Relaxed point defects in Y3Si6N11 (P4bm)

Each is one defect in a periodic cell, named by the atoms that it adds and removes. Nearby atoms may have rearranged, and its site needn't be the most stable one. Unless it was free, the lattice is the bulk crystal's, which may come from another functional.

One interstitial Ag atom (AgN44Si24Y12, charge -1), loosely relaxed in r2SCAN:
81
Lattice="0 0 9.7006 9.8995 0 0 0 9.8995 0" pbc="T T T"
Y 4.957 4.941 0.004
Y 6.77 8.083 0.035
Y 0.012 9.893 0.005
Y 3.144 1.802 0.081
Y 8.111 3.15 0.091
Y 1.804 6.742 0.087
Si 6.16 1.181 0.308
Si 1.18 3.773 0.334
Si 8.718 6.133 0.343
Si 3.77 8.692 0.308
N 5.069 9.782 0.312
N 9.897 4.953 0.484
N 7.696 0.785 0.994
N 0.769 2.223 0.985
N 5.795 2.755 0.969
N 2.728 4.187 0.984
N 7.158 5.745 0.986
N 4.164 7.155 0.996
N 9.11 7.692 0.987
N 2.196 9.058 0.971
Ag 4.411 0.543 2.516
Si 7.853 0.833 2.714
Si 0.738 2.066 2.699
Si 5.76 2.932 2.703
Si 2.884 4.215 2.698
Si 7.003 5.742 2.707
Si 4.117 6.999 2.716
Si 9.109 7.847 2.707
Si 2.018 9.094 2.705
N 1.518 0.688 3.333
N 9.055 1.913 3.279
N 4.267 3.44 3.327
N 6.828 4.166 3.292
N 3.034 5.797 3.28
N 5.696 6.719 3.3
N 0.783 8.027 3.295
N 8.128 9.152 3.299
N 6.474 1.538 3.535
N 1.562 3.39 3.5
N 8.356 6.495 3.504
N 3.411 8.379 3.536
Y 3.151 1.802 4.693
Y 9.885 0.007 4.881
Y 8.092 3.165 4.949
Y 4.943 4.964 4.886
Y 1.789 6.759 4.947
Y 6.764 8.083 4.908
Si 6.142 1.173 5.223
Si 1.191 3.762 5.187
Si 8.722 6.129 5.172
Si 3.778 8.711 5.223
N 0.007 4.951 5.28
N 5.038 9.814 5.375
N 7.709 0.8 5.846
N 0.754 2.226 5.842
N 5.732 2.73 5.848
N 2.728 4.194 5.842
N 7.176 5.727 5.839
N 4.154 7.145 5.846
N 9.118 7.678 5.839
N 2.221 9.122 5.847
Si 7.861 0.802 7.558
Si 0.796 2.059 7.555
Si 5.75 2.899 7.559
Si 2.896 4.153 7.555
Si 7.018 5.738 7.554
Si 4.151 6.992 7.557
Si 9.113 7.832 7.554
Si 2.052 9.101 7.558
N 6.769 4.167 8.142
N 5.731 6.732 8.136
N 0.786 8.079 8.139
N 8.127 9.122 8.139
N 1.769 0.766 8.156
N 9.126 1.801 8.164
N 4.185 3.177 8.158
N 3.155 5.723 8.163
N 6.485 1.527 8.337
N 3.422 8.366 8.338
N 1.513 3.439 8.35
N 8.392 6.459 8.352

One interstitial Ag atom (AgN44Si24Y12, atomic moments summing to 0.7 μB), relaxed in r2SCAN:
81
Lattice="0 0 9.7006 9.8995 0 0 0 9.8995 0" pbc="T T T"
Y 6.769 8.083 0.025
Y 3.136 1.814 0.064
Y 8.11 3.158 0.078
Y 1.796 6.742 0.076
Si 6.156 1.191 0.302
Si 1.177 3.775 0.34
Si 8.717 6.134 0.339
Si 3.761 8.696 0.302
N 5.021 9.831 0.392
N 9.896 4.955 0.488
N 7.692 0.79 0.986
N 0.769 2.223 0.99
N 5.767 2.748 0.976
N 2.728 4.185 0.99
N 7.158 5.74 0.984
N 4.161 7.159 0.986
N 9.112 7.693 0.983
N 2.203 9.085 0.976
Ag 4.532 0.42 2.599
Si 7.852 0.817 2.704
Si 0.751 2.07 2.705
Si 5.763 2.942 2.701
Si 2.88 4.202 2.705
Si 7.01 5.744 2.703
Si 4.134 6.999 2.704
Si 9.107 7.841 2.703
Si 2.01 9.089 2.701
N 1.632 0.728 3.318
N 9.07 1.871 3.298
N 4.224 3.323 3.316
N 6.808 4.168 3.302
N 3.078 5.782 3.298
N 5.709 6.725 3.295
N 0.781 8.047 3.303
N 8.123 9.141 3.295
N 6.443 1.513 3.503
N 1.537 3.415 3.504
N 8.37 6.481 3.502
N 3.438 8.408 3.504
Y 3.127 1.826 4.819
Y 9.889 0.01 4.864
Y 4.942 4.961 4.865
Y 6.769 8.08 4.915
Y 8.104 3.17 4.964
Y 1.783 6.749 4.961
Si 6.141 1.175 5.219
Si 1.184 3.769 5.188
Si 8.721 6.131 5.177
Si 3.777 8.711 5.219
N 0.004 4.953 5.311
N 5.032 9.819 5.38
N 7.711 0.815 5.837
N 0.763 2.225 5.84
N 5.718 2.73 5.836
N 2.729 4.186 5.84
N 7.171 5.725 5.834
N 4.14 7.141 5.836
N 9.122 7.682 5.833
N 2.222 9.135 5.836
Si 7.854 0.803 7.552
Si 0.791 2.066 7.557
Si 5.74 2.896 7.552
Si 2.885 4.159 7.557
Si 7.016 5.737 7.55
Si 4.15 6.998 7.551
Si 9.115 7.835 7.55
Si 2.054 9.11 7.551
N 1.777 0.777 8.147
N 4.174 3.173 8.148
N 6.761 4.161 8.135
N 5.729 6.732 8.13
N 0.791 8.087 8.134
N 8.12 9.123 8.13
N 9.118 1.808 8.155
N 3.147 5.732 8.154
N 6.462 1.51 8.326
N 8.391 6.461 8.349
N 3.439 8.389 8.327
N 1.507 3.444 8.354
Y 0.004 0.002 9.693
Y 4.949 4.947 9.694

One interstitial Ag atom (AgN44Si24Y12, charge +2, atomic moments summing to 0.8 μB), relaxed in r2SCAN:
81
Lattice="0 0 9.7006 9.8995 0 0 0 9.8995 0" pbc="T T T"
Y 3.107 1.847 0.016
Y 6.781 8.07 0.016
Y 8.118 3.184 0.087
Y 1.769 6.734 0.085
Si 6.145 1.21 0.32
Si 1.169 3.784 0.345
Si 8.718 6.133 0.344
Si 3.742 8.707 0.321
N 9.894 4.96 0.512
N 4.943 0.009 0.612
N 7.694 0.808 0.971
N 0.769 2.223 0.983
N 5.742 2.759 0.971
N 2.73 4.181 0.983
N 7.158 5.733 0.983
N 4.147 7.158 0.97
N 9.115 7.694 0.983
N 2.193 9.111 0.97
Si 7.893 0.816 2.68
Si 0.78 2.075 2.7
Si 5.75 2.958 2.68
Si 2.877 4.172 2.701
Si 7.009 5.744 2.701
Si 4.137 6.959 2.679
Si 9.107 7.841 2.7
Si 1.993 9.1 2.679
Ag 4.943 0.009 2.824
N 1.77 0.776 3.286
N 9.103 1.844 3.318
N 4.174 3.179 3.285
N 6.776 4.169 3.319
N 3.111 5.747 3.319
N 5.711 6.736 3.286
N 0.783 8.073 3.318
N 8.116 9.14 3.285
N 6.442 1.507 3.447
N 3.444 8.409 3.448
N 1.521 3.431 3.509
N 8.365 6.485 3.509
Y 9.893 0.008 4.862
Y 3.093 1.861 4.924
Y 4.943 4.958 4.861
Y 6.795 8.058 4.924
Y 8.138 3.204 5.001
Y 1.748 6.713 4.998
N 4.943 0.009 5.127
Si 6.153 1.218 5.194
Si 1.171 3.782 5.184
Si 8.716 6.135 5.184
Si 3.735 8.699 5.194
N 9.894 4.959 5.333
N 7.667 0.769 5.832
N 0.749 2.236 5.834
N 5.704 2.731 5.833
N 2.716 4.201 5.835
N 7.171 5.713 5.834
N 4.184 7.186 5.832
N 9.135 7.681 5.835
N 2.22 9.148 5.832
Si 7.822 0.785 7.557
Si 0.756 2.087 7.555
Si 5.719 2.887 7.557
Si 2.865 4.196 7.555
Si 7.021 5.72 7.555
Si 4.167 7.029 7.556
Si 9.13 7.83 7.555
Si 2.065 9.131 7.556
N 1.762 0.803 8.132
N 9.073 1.822 8.135
N 4.148 3.191 8.132
N 6.756 4.138 8.136
N 3.13 5.778 8.135
N 5.738 6.726 8.132
N 0.812 8.095 8.135
N 8.125 9.114 8.132
N 6.382 1.447 8.318
N 3.503 8.467 8.319
N 1.49 3.461 8.352
N 8.395 6.456 8.352
Y 9.892 0.008 9.681
Y 4.943 4.958 9.68

One interstitial Co atom (CoN44Si24Y12, charge +3, atomic moments summing to 1.9 μB), loosely relaxed in r2SCAN:
81
Lattice="0 0 9.7006 9.8995 0 0 0 9.8995 0" pbc="T T T"
Y 3.094 1.86 0.024
Y 6.795 8.057 0.029
Y 8.116 3.18 0.101
Y 1.773 6.736 0.1
Si 1.16 3.792 0.339
Si 8.728 6.123 0.343
Si 6.127 1.193 0.377
Si 3.757 8.724 0.376
N 9.896 4.959 0.53
N 4.932 0.018 0.919
N 7.704 0.795 0.954
N 0.747 2.233 0.978
N 5.746 2.775 0.955
N 2.72 4.202 0.979
N 7.168 5.712 0.98
N 4.157 7.147 0.953
N 9.135 7.685 0.981
N 2.174 9.104 0.953
Si 7.88 0.799 2.663
Si 0.738 2.091 2.697
Si 5.738 2.95 2.662
Si 2.861 4.216 2.698
Si 7.027 5.704 2.7
Si 4.153 6.971 2.661
Si 9.147 7.825 2.7
Si 2.003 9.113 2.661
Co 4.939 0.014 2.984
N 1.729 0.782 3.269
N 9.053 1.865 3.326
N 4.17 3.228 3.271
N 6.8 4.121 3.332
N 3.086 5.801 3.327
N 5.718 6.693 3.275
N 0.83 8.052 3.333
N 8.157 9.133 3.276
N 6.334 1.401 3.354
N 3.551 8.517 3.352
N 1.515 3.437 3.504
N 8.374 6.478 3.506
N 4.939 0.012 4.89
Y 9.895 0.009 4.877
Y 3.076 1.883 4.88
Y 4.946 4.963 4.875
Y 6.815 8.038 4.891
Si 6.146 1.211 5.145
Y 8.155 3.22 5.088
Y 1.733 6.699 5.091
Si 3.739 8.704 5.144
Si 1.166 3.786 5.18
Si 8.719 6.131 5.181
N 9.895 4.96 5.355
N 7.62 0.722 5.827
N 0.729 2.245 5.826
N 5.666 2.689 5.827
N 2.708 4.219 5.827
N 7.18 5.691 5.829
N 4.231 7.231 5.826
N 9.156 7.671 5.83
N 2.261 9.183 5.827
Si 0.734 2.096 7.55
Si 7.785 0.758 7.563
Si 5.696 2.85 7.563
Si 2.854 4.218 7.551
Si 7.034 5.697 7.552
Si 4.194 7.067 7.562
Si 9.153 7.817 7.553
Si 2.101 9.154 7.562
N 1.744 0.817 8.131
N 9.034 1.827 8.103
N 4.134 3.209 8.132
N 6.762 4.1 8.107
N 3.125 5.817 8.102
N 5.754 6.706 8.132
N 0.851 8.087 8.106
N 8.142 9.096 8.133
N 6.316 1.381 8.342
N 1.477 3.474 8.344
N 8.41 6.441 8.349
N 3.569 8.533 8.343
Y 9.894 0.006 9.683
Y 4.948 4.96 9.685

One interstitial Co atom (CoN44Si24Y12, charge +1, atomic moments summing to 2 μB), loosely relaxed in r2SCAN:
81
Lattice="0 0 9.7006 9.8995 0 0 0 9.8995 0" pbc="T T T"
Y 3.119 1.825 0.047
Y 6.772 8.069 0.047
Y 8.105 3.155 0.075
Y 1.787 6.736 0.071
Si 6.132 1.182 0.343
Si 1.171 3.772 0.332
Si 8.722 6.12 0.333
Si 3.76 8.711 0.343
N 9.896 4.946 0.507
N 4.943 -0.001 0.68
N 7.701 0.797 0.966
N 0.771 2.213 0.977
N 5.748 2.752 0.966
N 2.73 4.171 0.977
N 7.163 5.719 0.977
N 4.149 7.142 0.965
N 9.12 7.679 0.977
N 2.19 9.094 0.966
Si 7.862 0.793 2.681
Si 0.763 2.067 2.696
Si 5.744 2.912 2.681
Si 2.876 4.179 2.696
Si 7.017 5.712 2.696
Si 4.15 6.981 2.681
Si 9.129 7.825 2.696
Si 2.03 9.098 2.681
Co 4.943 9.899 2.9
N 1.748 0.768 3.277
N 9.083 1.828 3.303
N 4.174 3.194 3.276
N 6.777 4.134 3.305
N 3.116 5.758 3.302
N 5.719 6.697 3.278
N 0.808 8.064 3.303
N 8.143 9.123 3.278
N 6.384 1.434 3.43
N 3.507 8.457 3.431
N 1.52 3.423 3.492
N 8.373 6.469 3.492
Y 3.124 1.821 4.875
Y 4.946 4.946 4.852
Y 6.769 8.074 4.875
Y 9.895 9.896 4.853
Y 8.127 3.176 4.984
Y 1.768 6.715 4.98
Si 6.135 1.186 5.192
Si 1.178 3.765 5.171
Si 8.715 6.126 5.171
Si 3.757 8.707 5.192
N 4.946 9.896 5.24
N 9.897 4.946 5.316
N 7.674 0.77 5.828
N 0.758 2.219 5.827
N 5.718 2.724 5.827
N 2.723 4.183 5.826
N 7.17 5.706 5.826
N 4.174 7.169 5.828
N 9.132 7.673 5.826
N 2.218 9.124 5.827
Si 0.764 2.07 7.546
Si 2.872 4.177 7.546
Si 7.02 5.714 7.545
Si 9.126 7.821 7.546
Si 7.818 0.772 7.554
Si 5.721 2.868 7.553
Si 4.17 7.023 7.553
Si 2.073 9.12 7.553
N 1.772 0.791 8.135
N 9.082 1.8 8.128
N 4.15 3.17 8.134
N 6.751 4.131 8.128
N 3.141 5.759 8.128
N 5.741 6.72 8.134
N 0.809 8.09 8.127
N 8.119 9.099 8.135
N 6.389 1.44 8.333
N 1.492 3.45 8.341
N 8.399 6.442 8.341
N 3.5 8.45 8.335
Y 4.945 4.945 9.68
Y 9.894 9.895 9.68

One interstitial Co atom (CoN44Si24Y12, charge -1), loosely relaxed in r2SCAN:
81
Lattice="0 0 9.7006 9.8995 0 0 0 9.8995 0" pbc="T T T"
Y 3.124 1.819 0.08
Y 8.068 3.141 0.062
Y 1.798 6.77 0.066
Si 6.12 1.181 0.324
Si 1.147 3.792 0.322
Si 8.697 6.141 0.328
Si 3.76 8.723 0.326
N 4.955 9.887 0.44
N 9.869 4.963 0.454
N 7.667 0.77 0.981
N 0.728 2.248 0.982
N 5.692 2.729 0.977
N 2.688 4.217 0.983
N 7.149 5.72 0.981
N 4.169 7.175 0.984
N 9.122 7.687 0.982
N 2.213 9.151 0.98
Si 7.803 0.78 2.703
Si 0.696 2.11 2.699
Si 5.698 2.888 2.699
Si 2.829 4.245 2.7
Si 7.014 5.701 2.707
Si 4.161 7.039 2.706
Si 9.142 7.824 2.707
Si 2.052 9.141 2.701
N 1.659 0.798 3.262
N 9.012 1.87 3.294
N 4.14 3.278 3.258
N 6.758 4.114 3.3
N 3.073 5.828 3.296
N 5.715 6.678 3.294
N 0.83 8.075 3.301
N 8.168 9.126 3.293
N 6.313 1.401 3.449
N 1.467 3.472 3.494
N 8.409 6.432 3.475
N 3.542 8.531 3.454
Co 4.865 0.081 3.561
Y 9.878 0.029 4.844
Y 3.122 1.823 4.785
Y 4.907 4.965 4.841
Y 6.731 8.115 4.912
Y 8.026 3.128 5.01
Y 1.81 6.808 5.018
Si 1.157 3.781 5.199
Si 8.71 6.125 5.174
Si 6.007 1.034 5.315
Si 3.902 8.827 5.316
N 9.878 4.95 5.385
N 7.708 0.866 5.82
N 0.752 2.223 5.839
N 5.659 2.683 5.842
N 2.712 4.196 5.84
N 7.151 5.72 5.823
N 4.07 7.127 5.822
N 9.127 7.682 5.824
N 2.253 9.177 5.844
N 5.252 9.581 6.123
Si 7.836 0.808 7.538
Si 6.991 5.74 7.536
Si 4.13 7.003 7.54
Si 9.102 7.846 7.537
Si 0.781 2.065 7.552
Si 5.708 2.88 7.554
Si 2.872 4.162 7.554
Si 2.059 9.129 7.556
N 6.734 4.161 8.116
N 5.702 6.719 8.135
N 0.779 8.106 8.122
N 8.119 9.134 8.131
N 1.773 0.791 8.174
N 9.111 1.805 8.155
N 4.147 3.168 8.17
N 3.133 5.73 8.16
N 1.494 3.444 8.348
N 8.359 6.479 8.341
N 6.476 1.537 8.361
N 3.4 8.363 8.365
Y 9.881 0.007 9.699
Y 4.93 4.957 9.699
Y 6.739 8.103 9.697

One interstitial Co atom (CoN44Si24Y12, charge -3), loosely relaxed in r2SCAN:
81
Lattice="0 0 9.7006 9.8995 0 0 0 9.8995 0" pbc="T T T"
Y 0.014 0.009 0.017
Y 4.972 4.95 0.015
Y 3.18 1.777 0.092
Y 8.119 3.152 0.112
Y 1.797 6.732 0.122
Y 6.741 8.118 0.096
Si 1.197 3.767 0.337
Si 8.73 6.135 0.339
Si 3.75 8.685 0.313
N 4.931 9.868 0.377
Si 6.155 1.192 0.482
N 0.021 4.958 0.494
N 7.825 0.896 0.952
N 0.785 2.226 0.99
N 5.865 2.863 0.955
N 2.739 4.196 0.987
N 7.187 5.724 0.992
N 4.116 7.124 0.966
N 9.161 7.676 0.99
N 2.188 9.047 0.968
Co 5.172 0.207 2.298
Si 7.877 0.846 2.677
Si 0.714 2.066 2.702
Si 5.812 2.922 2.678
Si 2.891 4.254 2.699
Si 7.029 5.652 2.703
Si 4.095 6.979 2.683
Si 9.215 7.83 2.701
Si 2.042 9.031 2.685
N 1.538 0.652 3.246
N 5.613 6.47 3.249
N 9.036 1.968 3.319
N 4.312 3.47 3.267
N 6.931 4.077 3.324
N 2.972 5.837 3.298
N 0.897 7.915 3.304
N 8.427 9.248 3.27
N 6.339 1.383 3.511
N 1.63 3.333 3.484
N 8.295 6.568 3.486
N 3.596 8.532 3.468
Y 3.473 1.514 4.051
Y 6.479 8.408 4.054
Y 0.017 0.01 4.922
Y 4.973 4.951 4.931
Y 8.186 3.219 5.13
Y 1.733 6.67 5.125
Si 1.24 3.718 5.158
N 0.011 4.947 5.166
Si 8.684 6.178 5.159
Si 6.146 1.184 5.327
Si 3.769 8.709 5.286
N 4.958 9.894 5.448
N 4.115 7.123 5.85
N 7.728 0.839 5.888
N 0.645 2.276 5.865
N 5.8 2.765 5.89
N 2.684 4.313 5.866
N 7.24 5.587 5.865
N 9.281 7.621 5.867
N 2.184 9.048 5.851
Si 7.848 0.801 7.61
Si 0.785 2.065 7.555
Si 5.765 2.887 7.612
Si 2.892 4.169 7.56
Si 7.03 5.723 7.556
Si 4.156 6.984 7.565
Si 9.133 7.829 7.559
Si 2.047 9.091 7.566
N 1.762 0.763 8.149
N 5.728 6.699 8.148
N 9.124 1.811 8.184
N 4.187 3.196 8.168
N 6.776 4.163 8.185
N 3.142 5.734 8.186
N 0.797 8.078 8.189
N 8.159 9.124 8.167
N 3.442 8.378 8.325
N 6.462 1.499 8.412
N 1.52 3.434 8.356
N 8.398 6.46 8.358

One interstitial Co atom (CoN44Si24Y12, charge -2, atomic moments summing to 0.4 μB), loosely relaxed in r2SCAN:
81
Lattice="0 0 9.7006 9.8995 0 0 0 9.8995 0" pbc="T T T"
Y 0.012 0.004 0.01
Y 4.969 4.949 0.01
Y 3.164 1.788 0.058
Y 8.108 3.145 0.102
Y 1.797 6.733 0.104
Y 6.75 8.1 0.059
Si 1.193 3.769 0.331
Si 8.731 6.129 0.332
Si 3.749 8.685 0.317
N 4.932 9.869 0.428
Si 6.149 1.186 0.477
N 0.019 4.955 0.486
N 7.804 0.874 0.967
N 0.781 2.226 0.985
N 5.837 2.841 0.967
N 2.736 4.196 0.982
N 7.188 5.719 0.987
N 4.125 7.128 0.968
N 9.159 7.672 0.983
N 2.191 9.06 0.967
Co 5.152 0.189 2.364
Si 7.889 0.855 2.69
Si 0.722 2.074 2.698
Si 5.819 2.928 2.69
Si 2.891 4.251 2.694
Si 7.036 5.66 2.699
Si 4.104 6.985 2.686
Si 9.213 7.828 2.694
Si 2.048 9.041 2.685
N 1.569 0.674 3.243
N 5.636 6.506 3.245
N 9.05 1.959 3.327
N 4.296 3.428 3.257
N 6.923 4.087 3.328
N 2.997 5.83 3.303
N 0.891 7.937 3.305
N 8.389 9.232 3.258
N 6.352 1.391 3.501
N 1.619 3.351 3.484
N 8.314 6.556 3.485
N 3.593 8.531 3.462
Y 3.409 1.577 4.202
Y 6.542 8.343 4.208
Y 0.015 0.008 4.908
Y 4.971 4.952 4.909
Y 8.183 3.22 5.132
Y 1.742 6.678 5.109
Si 1.237 3.725 5.16
N 0.016 4.952 5.192
Si 8.69 6.174 5.161
Si 6.147 1.184 5.312
Si 3.774 8.712 5.273
N 4.959 9.897 5.463
N 4.131 7.13 5.84
N 2.192 9.066 5.84
N 7.723 0.824 5.878
N 0.668 2.263 5.853
N 5.787 2.76 5.878
N 2.704 4.282 5.853
N 7.227 5.607 5.853
N 9.247 7.642 5.853
Si 0.784 2.065 7.549
Si 7.029 5.721 7.55
Si 7.843 0.796 7.603
Si 5.759 2.881 7.603
Si 2.894 4.166 7.553
Si 4.161 6.991 7.558
Si 9.129 7.831 7.553
Si 2.053 9.096 7.558
N 1.767 0.768 8.144
N 5.732 6.703 8.144
N 9.12 1.808 8.173
N 4.183 3.188 8.166
N 6.772 4.157 8.173
N 3.146 5.736 8.17
N 0.799 8.082 8.17
N 8.15 9.12 8.166
N 3.451 8.388 8.323
N 6.455 1.492 8.41
N 1.521 3.433 8.35
N 8.397 6.458 8.351

One interstitial Co atom (CoN44Si24Y12, atomic moments summing to 1 μB), loosely relaxed in r2SCAN:
81
Lattice="0 0 9.7006 9.8995 0 0 0 9.8995 0" pbc="T T T"
Y 9.882 0.009 0.003
Y 4.931 4.958 0.003
Y 6.746 8.093 0.039
Y 3.115 1.827 0.07
Y 8.081 3.153 0.095
Y 1.788 6.759 0.091
Si 6.113 1.186 0.338
Si 1.155 3.785 0.335
Si 8.703 6.135 0.339
Si 3.754 8.726 0.338
N 4.926 0.014 0.534
N 9.88 4.962 0.487
N 7.666 0.777 0.986
N 0.741 2.237 0.99
N 5.718 2.743 0.985
N 2.704 4.196 0.99
N 7.151 5.725 0.99
N 4.165 7.174 0.985
N 9.111 7.689 0.99
N 2.196 9.122 0.984
Si 7.827 0.795 2.702
Si 0.72 2.092 2.706
Si 5.725 2.908 2.701
Si 2.848 4.218 2.706
Si 7.011 5.706 2.712
Si 4.145 7.01 2.701
Si 9.131 7.828 2.711
Si 2.029 9.112 2.7
N 1.673 0.772 3.276
N 9.036 1.87 3.304
N 4.165 3.262 3.275
N 6.783 4.123 3.312
N 3.072 5.8 3.304
N 5.703 6.674 3.297
N 0.815 8.052 3.311
N 8.163 9.136 3.297
Co 4.889 0.043 3.46
N 6.352 1.431 3.47
N 1.496 3.443 3.507
N 8.382 6.457 3.496
N 3.504 8.482 3.469
Y 3.138 1.8 4.793
Y 9.883 0.018 4.859
Y 4.921 4.955 4.858
Y 6.738 8.1 4.87
Y 8.104 3.179 5.016
Y 1.763 6.738 5.013
Si 1.171 3.77 5.2
Si 8.704 6.135 5.187
Si 6.115 1.167 5.254
Si 3.773 8.727 5.253
N 9.887 4.955 5.356
N 5.066 9.776 5.617
N 7.711 0.849 5.842
N 0.739 2.227 5.846
N 5.701 2.736 5.842
N 2.714 4.2 5.846
N 7.157 5.712 5.837
N 4.095 7.131 5.841
N 9.126 7.683 5.836
N 2.205 9.142 5.842
Si 7.834 0.807 7.564
Si 0.769 2.071 7.562
Si 5.716 2.891 7.565
Si 2.868 4.171 7.562
Si 6.998 5.737 7.553
Si 4.133 7.007 7.563
Si 9.103 7.842 7.553
Si 2.049 9.123 7.564
N 6.739 4.16 8.146
N 5.714 6.734 8.137
N 0.78 8.101 8.145
N 8.105 9.126 8.137
N 1.766 0.792 8.163
N 9.098 1.813 8.17
N 4.148 3.175 8.162
N 3.128 5.742 8.169
N 6.431 1.5 8.349
N 3.439 8.408 8.35
N 1.49 3.449 8.354
N 8.369 6.471 8.354

One interstitial Co atom (CoN44Si24Y12, charge +2, atomic moments summing to 1 μB), loosely relaxed in r2SCAN:
81
Lattice="0 0 9.7006 9.8995 0 0 0 9.8995 0" pbc="T T T"
Y 3.098 1.854 0.037
Y 6.788 8.059 0.033
Y 8.109 3.174 0.096
Y 1.778 6.744 0.095
Si 1.159 3.794 0.34
Si 8.725 6.127 0.34
Si 6.126 1.192 0.38
Si 3.76 8.726 0.38
N 9.893 4.961 0.526
N 4.939 0.014 0.895
N 7.707 0.803 0.958
N 0.753 2.234 0.979
N 5.745 2.775 0.959
N 2.718 4.201 0.979
N 7.167 5.716 0.981
N 4.15 7.146 0.959
N 9.134 7.685 0.979
N 2.178 9.111 0.958
Si 7.877 0.806 2.669
Si 0.738 2.089 2.698
Si 5.741 2.943 2.67
Si 2.865 4.214 2.699
Si 7.022 5.705 2.7
Si 4.148 6.977 2.67
Si 9.15 7.828 2.699
Si 2.008 9.111 2.669
Co 4.942 0.008 2.995
N 1.717 0.777 3.274
N 9.056 1.872 3.325
N 4.172 3.228 3.271
N 6.799 4.125 3.33
N 3.087 5.794 3.327
N 5.714 6.689 3.276
N 0.831 8.045 3.327
N 8.171 9.14 3.276
N 6.344 1.409 3.364
N 3.54 8.508 3.365
N 1.517 3.435 3.505
N 8.372 6.481 3.505
Y 9.895 0.012 4.856
Y 3.084 1.869 4.86
Y 4.942 4.96 4.853
Y 6.806 8.049 4.859
N 4.951 9.898 4.914
Si 6.145 1.209 5.147
Y 8.148 3.213 5.066
Y 1.74 6.701 5.064
Si 3.741 8.703 5.149
Si 1.171 3.781 5.183
Si 8.719 6.132 5.182
N 9.894 4.957 5.347
N 7.631 0.742 5.829
N 0.735 2.241 5.829
N 5.664 2.689 5.829
N 2.711 4.216 5.829
N 7.179 5.698 5.829
N 4.206 7.217 5.83
N 9.153 7.673 5.828
N 2.26 9.188 5.828
Si 7.792 0.764 7.562
Si 0.741 2.092 7.552
Si 5.695 2.853 7.562
Si 2.859 4.211 7.552
Si 7.027 5.703 7.551
Si 4.187 7.058 7.563
Si 9.147 7.824 7.55
Si 2.098 9.155 7.562
N 1.751 0.817 8.141
N 9.046 1.822 8.114
N 4.135 3.201 8.141
N 6.757 4.107 8.109
N 3.129 5.804 8.116
N 5.751 6.714 8.137
N 0.843 8.095 8.11
N 8.135 9.099 8.136
N 6.329 1.392 8.345
N 1.478 3.473 8.346
N 8.407 6.444 8.346
N 3.557 8.521 8.347
Y 9.892 0.007 9.674
Y 4.944 4.959 9.674

One interstitial S atom (N44SSi24Y12, charge -2), loosely relaxed in r2SCAN:
81
Lattice="0 0 9.7006 9.8995 0 0 0 9.8995 0" pbc="T T T"
Y 3.144 1.808 0.012
Y 4.976 4.938 0.021
Y 6.755 8.096 0.047
Y 0.012 9.873 0.017
Y 8.102 3.125 0.097
Y 1.827 6.749 0.099
N 5.103 9.749 0.115
Si 6.142 1.163 0.325
Si 1.185 3.766 0.331
Si 8.72 6.129 0.346
Si 3.789 8.709 0.323
N 0.003 4.946 0.477
N 7.681 0.753 1.014
N 0.781 2.213 0.98
N 5.853 2.772 0.97
N 2.737 4.173 0.98
N 7.164 5.743 0.994
N 4.198 7.17 1.014
N 9.109 7.685 0.993
N 2.182 9.005 0.969
S 3.995 0.96 2.37
Si 7.845 0.828 2.73
Si 0.743 2.052 2.695
Si 5.751 2.897 2.711
Si 2.899 4.21 2.696
Si 7.005 5.735 2.712
Si 4.124 7.006 2.73
Si 9.116 7.845 2.711
Si 2.056 9.102 2.711
N 9.057 1.921 3.256
N 6.827 4.165 3.293
N 3.03 5.795 3.256
N 5.705 6.717 3.315
N 0.787 8.027 3.29
N 8.134 9.147 3.314
N 1.462 0.66 3.36
N 4.293 3.491 3.358
N 1.576 3.376 3.491
N 8.358 6.494 3.51
N 6.53 1.581 3.586
N 3.372 8.321 3.585
Y 3.171 1.784 4.648
Y 8.084 3.143 4.909
Y 4.968 4.973 4.898
Y 1.81 6.771 4.906
Y 6.761 8.093 4.906
Y 9.879 9.883 4.898
Si 6.144 1.175 5.227
Si 1.202 3.751 5.18
Si 8.729 6.123 5.175
Si 3.775 8.706 5.227
N 0.015 4.942 5.266
N 5.007 9.843 5.362
N 0.763 2.219 5.839
N 2.734 4.186 5.839
N 7.181 5.735 5.848
N 9.115 7.671 5.847
N 7.701 0.771 5.863
N 5.754 2.735 5.862
N 4.179 7.148 5.863
N 2.214 9.097 5.862
Si 0.804 2.044 7.548
Si 2.907 4.147 7.549
Si 7.864 0.799 7.57
Si 5.775 2.905 7.567
Si 7.022 5.744 7.562
Si 4.152 6.986 7.57
Si 9.108 7.83 7.562
Si 2.044 9.075 7.567
N 5.732 6.726 8.15
N 8.123 9.118 8.149
N 1.766 0.746 8.151
N 9.143 1.785 8.166
N 4.205 3.185 8.152
N 6.777 4.18 8.153
N 3.167 5.707 8.168
N 0.772 8.072 8.154
N 1.527 3.423 8.346
N 6.529 1.567 8.36
N 8.396 6.456 8.355
N 3.384 8.321 8.36
